Relaxed surfaces of Zr5Sn3C (P63/mcm)

Miller indices refer to the conventional cell with roughly a = 8.4 Å, c = 5.8 Å. A slab's termination, or an adsorbate's site, needn't be the most stable one. Unless it was free, the lattice is the bulk crystal's, which may come from another functional.

A (10-10) slab (4 C, 12 Sn and 20 Zr atoms), relaxed in r2SCAN:
36
Lattice="5.8472 0 0 0 8.4816 0 0 0 28.2817" pbc="T T F"
Sn 4.385 1.725 7.468
Sn 1.462 6.757 7.468
Zr 0 4.241 7.994
Zr 2.924 4.241 7.994
Zr 1.462 0.905 8.896
Zr 4.385 7.577 8.896
Sn 1.462 3.441 10.447
Sn 4.385 5.041 10.447
C 0 0 10.477
C 2.924 0 10.477
Zr 4.385 1.846 10.483
Zr 1.462 6.635 10.483
Zr 1.462 0.949 12.104
Zr 4.385 7.533 12.104
Zr 0 4.241 12.905
Zr 2.924 4.241 12.905
Sn 4.385 1.713 13.436
Sn 1.462 6.768 13.436
Sn 1.462 2.528 14.846
Sn 4.385 5.954 14.846
Zr 0 0 15.376
Zr 2.924 0 15.376
Zr 4.385 3.292 16.178
Zr 1.462 5.189 16.178
Sn 4.385 0.8 17.835
Zr 1.462 2.394 17.799
C 0 4.241 17.804
C 2.924 4.241 17.804
Zr 4.385 6.087 17.799
Sn 1.462 7.682 17.835
Zr 4.385 3.336 19.386
Zr 1.462 5.146 19.386
Zr 0 0 20.288
Zr 2.924 0 20.288
Sn 1.462 2.516 20.813
Sn 4.385 5.965 20.813

A (10-10) slab with C added as an adsorbate (9 C, 24 Sn and 40 Zr atoms), relaxed in r2SCAN with the first 36 atoms held:
73
Lattice="5.8472 8.4816 0 -5.8472 8.4816 0 0 0 28.2817" pbc="T T F"
Sn -4.385 6.757 6.218
Sn 1.462 6.757 6.218
Sn -1.462 10.206 6.218
Sn 4.385 10.206 6.218
Zr -2.924 4.241 6.744
Zr 0 4.241 6.744
Zr 2.924 4.241 6.744
Zr 0 12.722 6.744
Zr -1.462 7.577 7.646
Zr 4.385 7.577 7.646
Zr -4.385 9.386 7.646
Zr 1.462 9.386 7.646
C 0 0 9.227
Sn 1.462 3.441 9.197
Sn -1.462 5.041 9.197
Zr -4.385 6.635 9.233
Zr 1.462 6.635 9.233
C -2.924 8.482 9.227
C 0 8.482 9.227
C 2.924 8.482 9.227
Zr -1.462 10.328 9.233
Zr 4.385 10.328 9.233
Sn 1.462 11.922 9.197
Sn -1.462 13.522 9.197
Zr -1.462 7.533 10.854
Zr 4.385 7.533 10.854
Zr -4.385 9.43 10.854
Zr 1.462 9.43 10.854
Zr -2.924 4.241 11.655
Zr 0 4.241 11.655
Zr 2.924 4.241 11.655
Zr 0 12.722 11.655
Sn -4.385 6.768 12.186
Sn 1.462 6.768 12.186
Sn -1.462 10.195 12.186
Sn 4.385 10.195 12.186
Sn 1.454 2.532 13.598
Sn -1.461 5.954 13.576
Sn 1.475 10.993 13.576
Sn -1.46 14.425 13.627
Zr 0 0 14.138
Zr -2.912 8.499 14.125
Zr -0.004 8.484 14.131
Zr 2.918 8.466 14.143
Zr -1.445 3.255 14.905
Zr 1.455 5.181 14.933
Zr 1.454 13.661 14.905
Zr -1.474 11.787 14.959
C -2.892 4.204 16.477
C -0.018 4.203 16.501
Zr -1.469 6.082 16.508
Sn -4.348 7.693 16.545
Zr 1.477 10.862 16.531
C 0.043 12.699 16.451
Zr 1.512 2.392 16.554
Sn 1.417 7.653 16.591
Sn 4.406 9.242 16.616
Sn -1.438 9.335 16.632
C 2.924 4.247 16.654
Zr -1.499 14.6 16.658
Zr -1.523 3.328 18.099
Zr 1.289 5.06 18.138
Zr 1.516 13.671 18.085
Zr -1.312 12.064 18.211
C -0.495 14.163 18.784
Zr -2.957 8.443 19.008
Zr 2.824 8.589 19.009
Zr 0.002 8.522 19.091
Zr -0.145 16.35 19.074
Sn 1.085 2.218 19.507
Sn -1.484 5.97 19.534
Sn 1.481 11.064 19.573
Sn 3.516 5.923 19.956

A (10-10) slab with C added as an adsorbate (9 C, 24 Sn and 40 Zr atoms), relaxed in r2SCAN with the first 36 atoms held:
73
Lattice="5.8472 8.4816 0 -5.8472 8.4816 0 0 0 28.2817" pbc="T T F"
Sn -4.385 6.757 6.218
Sn 1.462 6.757 6.218
Sn -1.462 10.206 6.218
Sn 4.385 10.206 6.218
Zr -2.924 4.241 6.744
Zr 0 4.241 6.744
Zr 2.924 4.241 6.744
Zr 0 12.722 6.744
Zr -1.462 7.577 7.646
Zr 4.385 7.577 7.646
Zr -4.385 9.386 7.646
Zr 1.462 9.386 7.646
C 0 0 9.227
Sn 1.462 3.441 9.197
Sn -1.462 5.041 9.197
Zr -4.385 6.635 9.233
Zr 1.462 6.635 9.233
C -2.924 8.482 9.227
C 0 8.482 9.227
C 2.924 8.482 9.227
Zr -1.462 10.328 9.233
Zr 4.385 10.328 9.233
Sn 1.462 11.922 9.197
Sn -1.462 13.522 9.197
Zr -1.462 7.533 10.854
Zr 4.385 7.533 10.854
Zr -4.385 9.43 10.854
Zr 1.462 9.43 10.854
Zr -2.924 4.241 11.655
Zr 0 4.241 11.655
Zr 2.924 4.241 11.655
Zr 0 12.722 11.655
Sn -4.385 6.768 12.186
Sn 1.462 6.768 12.186
Sn -1.462 10.195 12.186
Sn 4.385 10.195 12.186
Sn 1.462 2.521 13.585
Sn -1.462 5.947 13.605
Sn 1.462 11.019 13.612
Sn -1.462 14.428 13.605
Zr -2.917 8.485 14.117
Zr 0.001 8.481 14.114
Zr 2.922 8.481 14.114
Zr 5.84 8.485 14.117
Zr -1.443 3.281 14.931
Zr 1.462 5.168 14.924
Zr -1.481 11.763 14.931
Zr 1.462 13.66 14.992
Zr 1.462 2.359 16.527
C 0.004 4.214 16.529
C -2.927 12.695 16.529
C -2.915 4.247 16.577
Zr -1.493 6.092 16.569
Sn -4.385 7.7 16.558
Sn 1.462 7.655 16.551
Sn -1.427 9.275 16.597
Sn 4.35 9.275 16.597
Zr 1.462 10.914 16.591
C -0.009 12.728 16.577
Zr -1.431 14.573 16.569
Zr -1.478 3.346 18.125
Zr 1.462 5.099 18.094
Zr -1.445 11.828 18.125
Zr 1.462 13.781 18.338
Zr -2.872 8.306 19.101
Zr 0.098 8.467 19.05
Zr 2.826 8.467 19.05
Zr -0.052 16.787 19.101
Sn 1.462 2.394 19.5
Sn -1.221 5.888 19.581
Sn 1.462 11.036 19.621
Sn -1.702 14.37 19.581
C -4.385 7.042 19.695

A (10-10) slab (8 C, 24 Sn and 40 Zr atoms), relaxed in r2SCAN with the first 36 atoms held:
72
Lattice="5.8472 8.4816 0 -5.8472 8.4816 0 0 0 28.2817" pbc="T T F"
Sn -4.385 6.757 6.218
Sn 1.462 6.757 6.218
Sn -1.462 10.206 6.218
Sn 4.385 10.206 6.218
Zr -2.924 4.241 6.744
Zr 0 4.241 6.744
Zr 2.924 4.241 6.744
Zr 0 12.722 6.744
Zr -1.462 7.577 7.646
Zr 4.385 7.577 7.646
Zr -4.385 9.386 7.646
Zr 1.462 9.386 7.646
C 0 0 9.227
Sn 1.462 3.441 9.197
Sn -1.462 5.041 9.197
Zr -4.385 6.635 9.233
Zr 1.462 6.635 9.233
C -2.924 8.482 9.227
C 0 8.482 9.227
C 2.924 8.482 9.227
Zr -1.462 10.328 9.233
Zr 4.385 10.328 9.233
Sn 1.462 11.922 9.197
Sn -1.462 13.522 9.197
Zr -1.462 7.533 10.854
Zr 4.385 7.533 10.854
Zr -4.385 9.43 10.854
Zr 1.462 9.43 10.854
Zr -2.924 4.241 11.655
Zr 0 4.241 11.655
Zr 2.924 4.241 11.655
Zr 0 12.722 11.655
Sn -4.385 6.768 12.186
Sn 1.462 6.768 12.186
Sn -1.462 10.195 12.186
Sn 4.385 10.195 12.186
Sn 1.46 2.528 13.595
Sn -1.463 5.954 13.595
Sn 1.46 11.01 13.596
Sn -1.464 14.435 13.595
Zr -2.927 8.481 14.125
Zr -0.003 8.482 14.124
Zr 2.92 8.482 14.125
Zr 5.844 8.482 14.124
Zr -1.466 3.293 14.927
Zr 1.459 5.188 14.929
Zr -1.466 11.774 14.926
Zr 1.459 13.67 14.928
Zr 1.456 2.393 16.547
Zr -1.467 6.089 16.548
Zr 1.456 10.876 16.548
Zr -1.465 14.57 16.548
C -0.006 4.241 16.552
C 2.916 4.239 16.55
Sn -4.392 7.681 16.585
Sn 1.457 7.68 16.584
Sn -1.467 9.283 16.583
Sn 4.38 9.284 16.583
C -0.007 12.723 16.553
C 2.917 12.724 16.553
Zr -1.467 3.339 18.132
Zr 1.457 5.145 18.133
Zr -1.472 11.819 18.133
Zr 1.453 13.625 18.134
Zr -2.932 8.482 19.037
Zr -0.009 8.483 19.037
Zr 2.913 8.486 19.038
Zr 5.836 8.48 19.039
Sn 1.452 2.517 19.561
Sn -1.473 5.963 19.565
Sn 1.452 11.002 19.565
Sn -1.487 14.444 19.563
